Relaxed structures from a DFT study of N on O's site in Al2O3 (R-3c)

They can include metastable forms and reference structures, such as a clean host or a free molecule. Learned potentials proposed many of the starting structures, and made any amorphous part.

A periodic cell (Al76NO113, charge -1), relaxed in r2SCAN:
190
Lattice="4.7594 10.9914 -4.332 7.1392 -9.6175 -4.332 -11.8986 -1.3739 -4.332" pbc="T T T"
O -0.737 -1.487 -11.925
O 1.65 0.112 -11.918
O -0.927 1.371 -11.917
Al -0.002 -0.007 -11.053
Al -0.003 -2.753 -10.594
Al -2.375 1.372 -10.585
Al 2.377 1.365 -10.578
O 0.916 -4.134 -9.759
O -1.656 -2.866 -9.75
O 0.711 -1.281 -9.79
O 5.502 -1.264 -9.755
O 3.33 -0.003 -9.778
O 0.714 1.281 -9.779
O -1.652 -5.389 -9.746
O -3.839 -4.125 -9.746
O 3.098 -2.853 -9.746
O -4.026 -1.262 -9.746
O -1.464 0.003 -9.745
O -4.028 1.266 -9.745
O 5.499 1.266 -9.749
O -1.655 2.866 -9.749
O 3.108 2.857 -9.744
O -3.841 4.124 -9.747
O 0.918 4.125 -9.749
O -1.654 5.388 -9.748
Al -4.761 -5.497 -8.904
Al 0 -5.495 -8.904
Al -2.37 -1.371 -8.905
Al 7.138 -1.374 -8.903
Al 2.345 -1.334 -8.873
Al -4.761 2.749 -8.906
Al 0 2.742 -8.904
Al 4.763 2.742 -8.901
Al -2.382 6.871 -8.901
Al -4.76 -8.248 -8.42
Al -2.381 -4.122 -8.42
Al 2.382 -4.121 -8.423
Al -4.757 0 -8.423
Al 0.037 -0.004 -8.375
Al 4.749 -0.009 -8.418
Al 9.517 0.001 -8.423
Al -2.38 4.124 -8.421
Al 2.377 4.122 -8.419
Al -4.762 8.244 -8.42
O -0.919 -9.614 -7.587
O -3.107 -8.352 -7.587
O -5.49 -6.76 -7.581
O -0.731 -6.762 -7.579
O -3.303 -5.497 -7.58
O 1.457 -5.508 -7.586
O -5.492 -4.237 -7.578
O -0.733 -4.239 -7.579
O 4.037 -4.245 -7.58
O 1.647 -2.699 -7.573
O -3.121 -2.643 -7.582
O 6.42 -2.643 -7.575
O -5.679 -1.372 -7.577
O -0.949 -1.393 -7.582
O 3.893 -1.402 -7.587
O 8.599 -1.374 -7.581
O -3.114 -0.11 -7.578
N 1.664 -0.136 -7.58
O 6.415 -0.111 -7.581
O -5.488 1.486 -7.58
O -0.748 1.506 -7.584
O 4.06 1.499 -7.579
O 8.787 1.486 -7.583
O -3.306 2.751 -7.581
O 1.449 2.774 -7.576
O 6.228 2.756 -7.578
O -5.489 4.011 -7.583
O -0.737 4.021 -7.58
O 4.032 4.016 -7.583
O 8.79 4.013 -7.582
O -7.873 5.604 -7.585
O -3.112 5.607 -7.58
O 1.648 5.612 -7.581
O -5.684 6.862 -7.595
O -0.923 6.87 -7.581
O -3.107 8.131 -7.587
Al 2.364 1.339 -6.786
Al -7.141 -6.869 -6.739
Al -2.382 -6.874 -6.737
Al 2.38 -6.871 -6.74
Al 4.757 -2.75 -6.738
Al -4.763 -2.75 -6.739
Al 0.012 -2.745 -6.742
Al 9.517 -2.749 -6.738
Al -7.139 1.375 -6.738
Al -2.38 1.376 -6.742
Al 7.138 1.376 -6.74
Al -4.763 5.502 -6.736
Al -0.005 5.497 -6.738
Al 4.76 5.495 -6.741
Al -2.381 9.619 -6.737
Al 2.381 -9.617 -6.256
Al -4.762 -5.497 -6.256
Al -0.001 -5.497 -6.256
Al 4.76 -5.497 -6.258
Al -7.141 -1.371 -6.254
Al -2.377 -1.38 -6.26
Al 7.139 -1.374 -6.254
Al 2.362 -1.325 -6.288
Al -9.519 2.745 -6.258
Al -4.76 2.75 -6.257
Al 0.004 2.744 -6.256
Al 4.751 2.742 -6.256
Al 2.378 6.868 -6.257
Al 7.137 6.872 -6.26
Al -2.391 6.876 -6.246
O 3.112 -8.131 -5.417
O 0.922 -6.873 -5.415
O 5.681 -6.869 -5.414
O -1.654 -5.609 -5.414
O 3.108 -5.606 -5.416
O 7.867 -5.607 -5.414
O -8.791 -4.011 -5.415
O -4.034 -4.012 -5.413
O 0.722 -4.025 -5.405
O 5.488 -4.014 -5.414
O -1.468 -2.756 -5.413
O -6.217 -2.746 -5.413
O 3.301 -2.737 -5.415
O -8.79 -1.485 -5.412
O -4.03 -1.486 -5.414
O 0.716 -1.512 -5.383
O 5.501 -1.487 -5.401
O -6.407 0.112 -5.412
O -1.651 0.111 -5.416
O 3.133 0.117 -5.371
O -8.596 1.375 -5.413
O -3.839 1.375 -5.415
O 0.913 1.395 -5.381
O 5.689 1.376 -5.41
O -6.41 2.635 -5.415
O -1.654 2.639 -5.412
O 3.109 2.643 -5.416
O -4.03 4.232 -5.415
O 0.725 4.239 -5.412
O 5.487 4.232 -5.415
O -1.461 5.499 -5.411
O 3.299 5.495 -5.415
O 0.73 6.76 -5.414
O 5.485 6.757 -5.417
O 3.106 8.352 -5.418
O 0.923 9.617 -5.415
Al 4.761 -8.244 -4.571
Al -2.382 -4.123 -4.574
Al 2.379 -4.11 -4.583
Al -9.519 0 -4.568
Al -4.757 -0.001 -4.573
Al 0.008 -0.002 -4.583
Al 4.765 0 -4.567
Al -2.38 4.122 -4.572
Al 2.379 4.116 -4.576
Al 4.757 8.246 -4.576
Al 2.381 -6.865 -4.09
Al -4.762 -2.748 -4.089
Al -0.002 -2.747 -4.091
Al 4.754 -2.744 -4.094
Al -7.139 1.374 -4.09
Al -2.375 1.373 -4.092
Al 2.386 1.371 -4.108
Al 0.002 5.495 -4.089
Al 4.758 5.495 -4.092
O 3.838 -4.122 -3.25
O -5.488 -1.262 -3.251
O -5.487 1.262 -3.25
O 1.651 -5.384 -3.248
O -0.924 -4.122 -3.246
O -3.112 -2.858 -3.248
O 1.651 -2.862 -3.242
O -0.735 -1.264 -3.243
O 4.037 -1.265 -3.234
O -3.301 0 -3.25
O 1.457 0 -3.243
O -0.733 1.261 -3.242
O 4.035 1.268 -3.236
O -3.108 2.854 -3.248
O 1.657 2.861 -3.243
O -0.918 4.118 -3.248
O 3.841 4.124 -3.247
O 1.652 5.384 -3.248
Al -2.38 -1.374 -2.407
Al 2.38 -1.372 -2.409
Al 0.004 2.744 -2.409
Al -0.001 -0.001 -1.929
O 0.92 -1.374 -1.085
O -1.653 -0.111 -1.084
O 0.728 1.485 -1.083

A periodic cell (Al152NO227, charge +1), relaxed in r2SCAN:
380
Lattice="4.7594 8.2436 12.996 -4.7594 8.2436 -12.996 -11.8986 6.8697 8.664" pbc="T T T"
Al -4.755 8.246 -11.074
Al -7.134 9.621 -10.601
O -4.031 6.983 -9.751
O -4.031 9.508 -9.75
Al -9.516 10.989 -8.91
Al -4.761 8.247 -8.426
O -3.114 5.61 -7.584
O -3.111 8.136 -7.584
O -5.491 9.73 -7.584
O -8.063 10.991 -7.585
O -3.305 10.991 -7.583
O -10.247 12.256 -7.583
Al -7.141 9.619 -6.742
Al -2.389 6.88 -6.26
Al -9.518 10.992 -6.257
Al -4.764 10.989 -6.259
O -4.038 6.766 -5.42
O -6.414 8.358 -5.416
O -8.599 9.619 -5.413
O -3.84 9.62 -5.417
O -6.414 10.881 -5.416
O -8.791 12.475 -5.412
O -4.038 12.474 -5.418
O -10.974 13.733 -5.409
Al -2.405 4.158 -4.579
Al -4.763 8.25 -4.578
Al -11.89 12.358 -4.564
Al -7.141 12.365 -4.573
Al -2.393 12.358 -4.576
Al -4.774 5.505 -4.097
Al -7.14 9.62 -4.092
Al -2.382 9.618 -4.091
Al -14.27 13.736 -4.076
Al -9.517 13.737 -4.085
Al -4.761 13.737 -4.093
O -3.12 5.396 -3.256
O -5.492 6.986 -3.253
O -3.304 8.248 -3.251
O -3.113 11.104 -3.251
O -3.107 13.631 -3.252
O -8.064 8.248 -3.243
O -10.248 9.507 -3.235
O -5.491 9.51 -3.25
O -7.869 11.1 -3.24
O -10.437 12.36 -3.236
O -5.682 12.367 -3.249
O -12.622 13.621 -3.241
O -7.867 13.628 -3.245
O -15.001 15.225 -3.246
O -10.244 15.223 -3.245
Al -7.138 6.875 -2.418
Al -2.382 6.876 -2.409
Al -9.514 10.99 -2.396
Al -4.76 10.994 -2.41
Al -11.893 15.11 -2.404
Al -7.133 15.117 -2.408
Al -2.378 4.131 -1.938
Al -4.756 8.248 -1.93
Al -11.896 12.36 -1.913
Al -7.139 12.37 -1.923
Al -2.38 12.367 -1.922
Al -14.275 16.488 -1.918
O -1.437 2.739 -1.127
O -4.024 4.012 -1.09
O -1.652 5.609 -1.085
O -3.838 6.872 -1.087
O -6.407 8.133 -1.09
O -1.653 8.134 -1.083
O -8.796 9.719 -1.052
O -4.033 9.733 -1.084
O -10.974 10.979 -1.052
O -6.218 10.998 -1.079
O -1.459 10.993 -1.08
O -8.788 12.247 -1.071
O -13.549 12.251 -1.078
O -4.03 12.26 -1.084
O -11.166 13.846 -1.076
O -6.405 13.855 -1.085
O -1.647 13.86 -1.082
O -13.353 15.113 -1.083
O -8.592 15.113 -1.081
O -3.818 15.13 -1.09
O -11.165 16.374 -1.08
Al -4.748 5.494 -0.246
Al -7.12 9.623 -0.249
Al -2.382 9.619 -0.243
Al -14.279 13.742 -0.244
Al -9.515 13.74 -0.239
Al -4.756 13.747 -0.245
Al 0.016 2.747 0.248
Al -7.113 6.854 0.218
Al -2.382 6.873 0.239
Al -4.754 10.999 0.243
Al -0.001 10.989 0.246
Al -11.896 15.115 0.243
Al -7.137 15.115 0.241
Al -2.374 15.104 0.241
Al -9.526 10.988 0.262
O -0.914 1.375 1.067
O -3.099 2.639 1.066
O -5.491 4.236 1.079
O -0.729 4.23 1.074
O -3.302 5.497 1.079
O -5.484 6.76 1.08
O -0.731 6.757 1.079
O -7.812 8.35 1.068
O -3.112 8.356 1.081
O -5.677 9.626 1.087
O -0.925 9.617 1.082
O -12.63 10.888 1.083
O -7.878 10.865 1.106
O -3.109 10.882 1.083
O -10.25 12.47 1.095
O -5.492 12.479 1.084
O -0.729 12.479 1.082
O -12.823 13.745 1.08
O -8.06 13.737 1.084
O -3.301 13.739 1.078
O -10.245 14.999 1.085
O -5.483 15.005 1.077
O -0.726 15.01 1.071
O -12.627 16.598 1.083
O -7.864 16.6 1.081
O -3.094 16.599 1.058
O -10.439 17.862 1.084
O -10.461 9.576 1.167
Al -9.396 8.243 1.835
Al -2.38 4.123 1.918
Al -4.759 8.245 1.922
Al -0.003 8.242 1.918
Al -11.904 12.388 1.927
Al -7.139 12.37 1.928
Al -2.38 12.366 1.924
Al -14.281 16.49 1.923
Al -9.515 16.487 1.924
Al -4.751 16.489 1.916
Al -4.765 5.498 2.405
Al -0.003 5.493 2.405
Al -7.129 9.632 2.421
Al -2.385 9.618 2.406
Al -11.997 9.677 2.428
Al -9.517 13.741 2.413
Al -4.76 13.741 2.406
Al 0 13.741 2.409
Al -11.9 17.85 2.406
Al -7.134 17.861 2.405
O -1.652 2.86 3.241
O -3.843 4.122 3.243
O 0.92 4.12 3.246
O -6.429 5.399 3.242
O -1.656 5.383 3.243
O -4.043 6.983 3.248
O 0.721 6.978 3.24
O -1.467 8.24 3.244
O -8.874 9.462 3.248
O -4.04 9.504 3.248
O 0.72 9.504 3.24
O -1.657 11.104 3.244
O -13.363 12.382 3.242
O -3.841 12.367 3.248
O 0.919 12.366 3.244
O -6.411 13.628 3.249
O -1.653 13.631 3.243
O -13.551 15.229 3.248
O -4.027 15.228 3.24
O -10.974 16.486 3.248
O -6.213 16.488 3.246
O -1.457 16.49 3.239
O -13.551 17.75 3.247
O -8.784 17.747 3.247
O -4.027 17.751 3.236
O -8.893 7.024 3.258
O -6.244 8.245 3.253
O -11.188 11.106 3.266
O -6.416 11.102 3.257
O -8.6 12.36 3.252
O -11.171 13.634 3.25
O -8.786 15.224 3.25
O -11.166 19.333 3.25
O -11.441 8.367 3.813
Al -0.004 2.748 4.087
Al -7.157 6.875 4.104
Al -2.389 6.866 4.087
Al -9.526 10.999 4.106
Al -4.758 10.993 4.095
Al -0.009 10.99 4.079
Al -11.902 15.122 4.092
Al -7.135 15.117 4.092
Al -2.379 15.117 4.086
Al -9.505 19.223 4.092
Al -2.384 4.121 4.568
Al -4.764 8.242 4.577
Al -0.019 8.241 4.561
Al -11.899 12.388 4.577
Al -7.135 12.373 4.58
Al -2.385 12.37 4.572
Al -9.516 16.482 4.575
Al -4.758 16.488 4.568
Al -11.888 20.528 4.579
Al -9.539 8.231 4.672
O -0.736 4.008 5.41
O -7.862 5.605 5.408
O -3.114 5.605 5.411
O 1.64 5.6 5.409
O -5.687 6.871 5.418
O -0.931 6.866 5.409
O -7.87 8.131 5.428
O -3.115 8.131 5.414
O 1.632 8.122 5.39
O -5.488 9.728 5.416
O -0.742 9.729 5.405
O -12.823 11.036 5.415
O -8.044 10.995 5.414
O -3.304 10.993 5.414
O 1.437 10.989 5.39
O -10.243 12.266 5.417
O -5.486 12.257 5.416
O -0.737 12.26 5.41
O -12.63 13.862 5.415
O -7.866 13.854 5.418
O -3.112 13.855 5.412
O -10.441 15.116 5.416
O -5.679 15.115 5.414
O -0.925 15.118 5.409
O -12.629 16.377 5.415
O -7.865 16.377 5.416
O -3.11 16.379 5.411
O -10.245 17.963 5.418
O -5.486 17.973 5.411
O -12.825 19.213 5.421
O -8.055 19.231 5.413
O -10.242 20.476 5.418
O -10.403 6.803 5.453
O -10.194 9.767 5.468
Al -4.759 5.494 6.258
Al -0.018 5.49 6.252
Al -7.127 9.622 6.268
Al -2.386 9.616 6.253
Al -11.858 9.704 6.275
Al -9.517 13.749 6.258
Al -4.759 13.743 6.257
Al -0.008 13.746 6.252
Al -11.897 17.847 6.265
Al -7.133 17.859 6.258
Al 2.349 6.84 6.714
Al -2.385 6.869 6.737
Al -4.755 10.996 6.743
Al -0.018 11.003 6.726
Al -11.9 15.112 6.741
Al -7.136 15.115 6.742
Al -2.385 15.119 6.736
Al -9.516 19.217 6.744
Al -7.127 6.869 6.755
Al -9.487 11.007 6.757
O -1.465 5.495 7.58
O -8.773 6.75 7.597
O 0.715 6.75 7.572
O -4.032 6.756 7.582
O -11.142 8.363 7.581
O -6.403 8.356 7.585
O -1.656 8.353 7.578
O -8.579 9.622 7.595
O -3.838 9.619 7.582
O 0.894 9.613 7.554
O -11.154 10.897 7.592
O -6.402 10.885 7.587
O -1.657 10.883 7.578
O -8.778 12.485 7.588
O -4.031 12.481 7.583
O 0.708 12.489 7.574
O -10.974 13.742 7.582
O -6.215 13.744 7.586
O -1.468 13.747 7.579
O -8.787 15.004 7.584
O -4.032 15.007 7.584
O -11.17 16.595 7.584
O -6.407 16.599 7.586
O -8.593 17.856 7.586
O -11.168 19.118 7.583
O -6.406 19.12 7.585
O -8.778 20.705 7.583
O -10.956 21.961 7.597
Al -9.497 8.243 8.435
Al -4.754 8.243 8.425
Al -0.008 8.237 8.413
Al -11.9 12.376 8.426
Al -7.13 12.37 8.43
Al -2.382 12.368 8.419
Al -9.518 16.485 8.424
Al -4.758 16.49 8.424
Al -11.894 20.601 8.428
Al 2.343 9.657 8.818
Al -7.13 9.621 8.915
Al -2.379 9.62 8.903
Al -9.515 13.741 8.909
Al -4.758 13.745 8.908
Al -7.137 17.858 8.91
O -0.717 6.986 9.746
O -3.297 8.244 9.747
O 1.484 8.264 9.725
O -10.238 9.508 9.75
O -0.724 9.509 9.74
O -3.108 11.105 9.747
O 1.65 11.113 9.731
O -10.439 12.367 9.748
O -0.925 12.37 9.745
O -10.246 15.224 9.748
O -10.247 17.749 9.749
O -8.052 8.244 9.754
O -5.483 9.507 9.752
O -7.862 11.107 9.753
O -5.677 12.371 9.755
O -7.865 13.632 9.757
O -3.111 13.633 9.751
O -5.489 15.228 9.758
O -8.059 16.488 9.755
O -7.863 19.34 9.758
O -10.437 20.606 9.752
Al 2.38 6.878 10.585
Al -9.515 10.995 10.589
Al -4.756 10.992 10.589
Al 0.002 10.996 10.581
Al -7.14 15.116 10.593
Al -9.519 19.233 10.589
Al -4.755 8.243 11.074
Al 0.005 8.255 11.064
Al -7.137 12.367 11.077
Al -2.376 12.364 11.067
Al -9.525 16.487 11.07
Al -4.763 16.487 11.074
O 3.158 8.179 11.83
O -1.644 8.136 11.909
O -8.787 9.73 11.914
O -4.027 9.73 11.914
O 0.739 9.734 11.902
O -6.214 10.995 11.918
O -1.453 10.993 11.909
O -8.79 12.255 11.913
O -4.024 12.255 11.917
O -6.407 13.858 11.929
O -1.648 13.851 11.913
O -8.598 15.119 11.922
O -3.843 15.117 11.928
O -6.411 16.378 11.936
O -8.793 17.965 11.925
Al 2.396 9.621 12.732
Al -9.53 13.737 12.74
Al -4.754 13.73 12.748
Al -7.137 9.616 12.753
Al -2.375 9.619 12.751
Al -7.153 17.855 12.765
Al -9.523 10.985 13.234
Al -4.757 10.988 13.238
Al 0.005 10.992 13.232
Al -7.151 15.112 13.245
Al -9.533 19.241 13.233
O -0.917 9.62 14.074
O -7.87 10.875 14.076
O -3.108 10.885 14.079
O -5.491 12.488 14.078
O -8.068 13.731 14.074
O -3.314 13.76 14.088
O -5.519 15.041 14.137
O -7.867 16.593 14.124
Al -7.152 12.35 14.908
Al -2.382 12.368 14.918
Al -9.56 16.475 14.88
Al -4.773 13.732 15.404
O -1.651 11.109 16.242
O -8.6 12.353 16.242
O -3.844 12.371 16.246
O -6.418 13.598 16.236
O -8.842 15.185 16.207
O -8.893 17.8 16.177
Al -7.27 14.905 17.105
Al -2.373 12.362 17.567
N -7.696 16.518 18.139
O -7.864 13.793 18.417
Al -4.726 13.697 19.271
Al -7.039 15.101 19.747

A periodic cell (Al152NO227, net moment 1 μB), relaxed in r2SCAN:
380
Lattice="4.7594 8.2436 12.996 -4.7594 8.2436 -12.996 -11.8986 6.8697 8.664" pbc="T T T"
Al -4.761 8.245 -11.074
Al -7.141 9.618 -10.591
O -4.034 6.983 -9.75
O -4.033 9.508 -9.748
Al -9.518 10.991 -8.906
Al -4.764 8.246 -8.424
O -3.119 5.61 -7.59
O -3.116 8.139 -7.581
O -5.491 9.731 -7.581
O -8.061 10.992 -7.581
O -3.304 10.994 -7.581
O -10.247 12.254 -7.581
Al -7.141 9.618 -6.739
Al -2.397 6.887 -6.259
Al -9.519 10.992 -6.256
Al -4.763 10.994 -6.256
O -4.039 6.764 -5.416
O -6.413 8.357 -5.415
O -8.598 9.619 -5.414
O -3.843 9.622 -5.413
O -6.413 10.882 -5.413
O -8.79 12.477 -5.413
O -4.033 12.478 -5.414
O -10.976 13.739 -5.413
Al -2.366 4.129 -4.587
Al -4.764 8.247 -4.572
Al -11.899 12.365 -4.574
Al -7.14 12.367 -4.571
Al -2.382 12.369 -4.574
Al -4.755 5.496 -4.092
Al -7.142 9.62 -4.089
Al -2.386 9.623 -4.09
Al -14.279 13.74 -4.09
Al -9.52 13.739 -4.088
Al -4.761 13.74 -4.089
O -3.101 5.385 -3.25
O -5.487 6.981 -3.249
O -8.06 8.244 -3.248
O -3.303 8.246 -3.249
O -10.249 9.506 -3.249
O -5.491 9.508 -3.247
O -7.871 11.104 -3.244
O -3.112 11.106 -3.248
O -10.441 12.366 -3.247
O -5.684 12.367 -3.247
O -12.628 13.629 -3.248
O -7.871 13.628 -3.244
O -3.11 13.63 -3.249
O -15.008 15.225 -3.249
O -10.248 15.223 -3.246
Al -7.138 6.869 -2.408
Al -2.378 6.873 -2.409
Al -9.523 10.991 -2.405
Al -4.763 10.993 -2.406
Al -11.9 15.113 -2.406
Al -7.139 15.113 -2.405
Al -2.381 4.126 -1.93
Al -4.76 8.244 -1.924
Al -11.903 12.366 -1.925
Al -7.145 12.365 -1.919
Al -2.382 12.367 -1.924
Al -14.279 16.488 -1.924
O -1.454 2.754 -1.094
O -4.028 4.011 -1.086
O -1.645 5.606 -1.09
O -3.836 6.869 -1.084
O -6.409 8.132 -1.083
O -1.651 8.134 -1.082
O -8.79 9.728 -1.084
O -4.033 9.73 -1.082
O -10.979 10.991 -1.087
O -6.221 10.992 -1.08
O -1.461 10.993 -1.083
O -13.557 12.256 -1.093
O -8.798 12.254 -1.071
O -4.033 12.255 -1.082
O -11.172 13.845 -1.075
O -6.414 13.85 -1.079
O -1.652 13.853 -1.084
O -13.359 15.114 -1.084
O -8.599 15.113 -1.079
O -3.839 15.115 -1.083
O -11.17 16.374 -1.081
Al -4.757 5.495 -0.243
Al -7.142 9.615 -0.24
Al -2.382 9.619 -0.242
Al -14.284 13.739 -0.246
Al -9.522 13.742 -0.235
Al -4.761 13.74 -0.241
Al 0.002 2.75 0.239
Al -7.137 6.867 0.241
Al -2.38 6.871 0.241
Al -9.526 10.985 0.249
Al -4.762 10.992 0.244
Al -0.003 10.993 0.241
Al -11.903 15.113 0.243
Al -7.143 15.11 0.245
Al -2.382 15.115 0.24
O -12.649 10.872 1.048
O -0.922 1.376 1.079
O -3.107 2.638 1.079
O -5.486 4.231 1.082
O -0.729 4.233 1.082
O -3.299 5.495 1.081
O -5.486 6.756 1.082
O -0.731 6.758 1.082
O -7.864 8.35 1.082
O -3.11 8.355 1.083
O -10.44 9.596 1.064
O -5.681 9.616 1.085
O -0.924 9.618 1.083
O -7.873 10.876 1.089
O -3.111 10.881 1.083
O -10.273 12.45 1.122
O -5.493 12.476 1.085
O -0.732 12.478 1.081
O -12.835 13.745 1.079
O -8.072 13.732 1.087
O -3.304 13.74 1.082
O -10.252 14.995 1.084
O -5.492 15.001 1.084
O -0.731 15.004 1.081
O -12.629 16.599 1.084
O -7.869 16.595 1.085
O -3.11 16.6 1.081
O -10.44 17.858 1.083
Al -2.379 4.122 1.923
Al -9.511 8.235 1.926
Al -4.758 8.241 1.925
Al -0.002 8.243 1.924
Al -11.961 12.357 1.927
Al -7.144 12.362 1.929
Al -2.382 12.366 1.924
Al -14.281 16.494 1.925
Al -9.52 16.483 1.926
Al -4.76 16.487 1.924
Al -4.758 5.494 2.407
Al 0 5.495 2.408
Al -11.898 9.574 2.368
Al -7.133 9.612 2.41
Al -2.381 9.617 2.407
Al -9.533 13.73 2.421
Al -4.762 13.739 2.408
Al -0.003 13.741 2.405
Al -11.9 17.864 2.407
Al -7.14 17.86 2.408
O -1.651 2.859 3.248
O -3.837 4.121 3.248
O 0.921 4.122 3.25
O -6.407 5.381 3.249
O -1.65 5.384 3.249
O -8.782 6.969 3.249
O -4.028 6.979 3.248
O 0.728 6.98 3.249
O -10.969 8.215 3.239
O -1.46 8.243 3.248
O 0.726 9.505 3.247
N -11.15 11.068 3.249
O -1.653 11.103 3.248
O -13.382 12.39 3.242
O -3.839 12.365 3.25
O 0.915 12.364 3.244
O -1.653 13.629 3.248
O -13.557 15.235 3.249
O -4.031 15.225 3.248
O -10.977 16.496 3.25
O -6.218 16.487 3.249
O -1.46 16.489 3.247
O -8.789 17.749 3.25
O -13.552 17.755 3.248
O -4.031 17.75 3.247
O -11.17 19.346 3.249
O -6.211 8.239 3.25
O -8.768 9.486 3.26
O -4.03 9.505 3.25
O -6.409 11.102 3.252
O -8.594 12.364 3.263
O -6.411 13.629 3.251
O -11.179 13.662 3.256
O -8.793 15.223 3.251
Al -0.001 2.749 4.09
Al -7.135 6.866 4.092
Al -2.38 6.868 4.091
Al -9.481 10.969 4.131
Al -4.759 10.99 4.092
Al -0.005 10.989 4.088
Al -11.906 15.136 4.093
Al -7.141 15.115 4.091
Al -2.381 15.114 4.089
Al -9.518 19.234 4.09
Al -2.38 4.122 4.573
Al -9.515 8.233 4.572
Al -4.758 8.242 4.575
Al -0.002 8.242 4.572
Al -11.86 12.415 4.571
Al -7.133 12.371 4.579
Al -2.382 12.366 4.573
Al -9.517 16.489 4.576
Al -4.76 16.488 4.573
Al -11.898 20.608 4.573
O -0.731 4.012 5.416
O -7.866 5.604 5.417
O -3.109 5.606 5.416
O 1.65 5.607 5.415
O -10.439 6.865 5.416
O -5.678 6.867 5.416
O -0.922 6.869 5.415
O -7.864 8.127 5.42
O -3.109 8.131 5.416
O 1.648 8.131 5.413
O -10.23 9.718 5.434
O -5.487 9.727 5.417
O -0.732 9.727 5.414
O -12.786 11 5.377
O -8.048 10.992 5.427
O -3.301 10.991 5.416
O 1.451 10.989 5.409
O -5.485 12.255 5.417
O -0.732 12.254 5.414
O -12.626 13.865 5.419
O -7.863 13.855 5.421
O -3.109 13.851 5.415
O -10.439 15.122 5.423
O -5.679 15.114 5.416
O -0.924 15.115 5.413
O -12.631 16.384 5.414
O -7.866 16.378 5.415
O -3.11 16.377 5.415
O -10.248 17.974 5.416
O -5.488 17.973 5.415
O -12.822 19.237 5.415
O -8.06 19.235 5.415
O -10.247 20.497 5.415
O -10.23 12.268 5.45
Al -11.889 9.621 6.25
Al -4.758 5.495 6.258
Al -0.001 5.497 6.257
Al -7.134 9.613 6.263
Al -2.38 9.617 6.257
Al -4.757 13.74 6.258
Al -0.004 13.739 6.254
Al -9.511 13.751 6.268
Al -11.9 17.865 6.256
Al -7.138 17.862 6.256
Al -7.138 6.868 6.741
Al -2.38 6.87 6.741
Al 2.379 6.869 6.739
Al -4.758 10.992 6.742
Al -0.001 10.994 6.738
Al -11.897 15.117 6.743
Al -7.134 15.115 6.741
Al -2.38 15.114 6.739
Al -9.519 19.235 6.739
Al -9.514 11.001 6.759
O -1.459 5.497 7.583
O -8.789 6.758 7.583
O -4.03 6.758 7.583
O 0.728 6.759 7.581
O -11.169 8.355 7.582
O -6.408 8.353 7.584
O -1.65 8.355 7.582
O -8.593 9.62 7.589
O -3.836 9.617 7.583
O 0.921 9.619 7.579
O -11.168 10.882 7.585
O -6.406 10.88 7.586
O -1.65 10.88 7.581
O -8.782 12.481 7.596
O -4.028 12.477 7.582
O 0.731 12.479 7.578
O -10.975 13.746 7.59
O -6.214 13.74 7.583
O -1.458 13.739 7.58
O -8.786 15.005 7.584
O -4.029 15.003 7.582
O -11.172 16.602 7.581
O -6.408 16.6 7.581
O -8.597 17.862 7.58
O -11.171 19.126 7.579
O -6.41 19.124 7.581
O -8.79 20.72 7.581
O -10.977 21.984 7.581
Al -9.518 8.244 8.423
Al -4.758 8.243 8.424
Al 0.001 8.245 8.422
Al -11.897 12.368 8.423
Al -7.133 12.366 8.428
Al -2.378 12.366 8.422
Al -9.52 16.49 8.421
Al -4.759 16.487 8.423
Al -11.9 20.611 8.42
Al -7.138 9.618 8.91
Al -2.378 9.617 8.906
Al 2.385 9.62 8.901
Al -9.516 13.74 8.912
Al -4.756 13.74 8.907
Al -7.139 17.861 8.904
O -0.729 6.982 9.748
O -8.06 8.243 9.749
O -3.301 8.243 9.749
O 1.46 8.246 9.745
O -10.247 9.507 9.748
O -5.487 9.505 9.75
O -0.726 9.508 9.746
O -3.106 11.102 9.748
O 1.662 11.109 9.743
O -5.678 12.366 9.749
O -0.918 12.366 9.745
O -3.106 13.628 9.747
O -10.249 15.225 9.748
O -5.487 15.224 9.746
O -8.062 16.487 9.744
O -10.251 17.75 9.742
O -7.869 19.346 9.744
O -10.444 20.609 9.744
O -7.865 11.103 9.752
O -10.44 12.366 9.75
O -7.865 13.629 9.751
Al 2.38 6.872 10.587
Al -9.518 10.992 10.59
Al -4.757 10.991 10.59
Al 0.005 10.993 10.585
Al -7.139 15.114 10.586
Al -9.522 19.234 10.581
Al -4.76 8.243 11.074
Al 0 8.245 11.071
Al -7.138 12.365 11.075
Al -2.377 12.364 11.072
Al -9.523 16.483 11.067
Al -4.759 16.486 11.072
O -1.651 8.132 11.913
O 3.109 8.135 11.91
O -8.79 9.728 11.915
O -4.029 9.727 11.914
O 0.732 9.731 11.909
O -6.216 10.99 11.914
O -1.456 10.991 11.912
O -8.79 12.254 11.915
O -4.028 12.252 11.913
O -6.408 13.849 11.914
O -1.648 13.849 11.912
O -8.598 15.111 11.91
O -3.836 15.112 11.912
O -6.413 16.373 11.906
O -8.798 17.969 11.898
Al 2.383 9.621 12.749
Al -7.15 17.862 12.735
Al -7.139 9.617 12.755
Al -2.378 9.616 12.754
Al -9.52 13.739 12.754
Al -4.757 13.737 12.754
Al -9.519 10.992 13.238
Al -4.758 10.989 13.239
Al 0 10.99 13.236
Al -7.136 15.107 13.233
Al -9.533 19.235 13.225
O -0.921 9.616 14.077
O -7.868 10.881 14.079
O -3.107 10.878 14.079
O -5.487 12.473 14.079
O -8.061 13.738 14.078
O -3.298 13.735 14.077
O -5.485 14.996 14.076
O -7.875 16.588 14.068
Al -7.138 12.365 14.92
Al -2.377 12.363 14.92
Al -9.527 16.486 14.916
Al -4.758 13.734 15.403
O -1.649 11.101 16.244
O -8.598 12.366 16.245
O -3.836 12.362 16.244
O -6.409 13.622 16.244
O -8.79 15.223 16.243
O -8.79 17.746 16.232
Al -7.138 15.107 17.084
Al -2.379 12.364 17.57
O -7.868 13.851 18.409
O -7.862 16.378 18.406
Al -4.758 13.737 19.253
Al -7.137 15.115 19.734
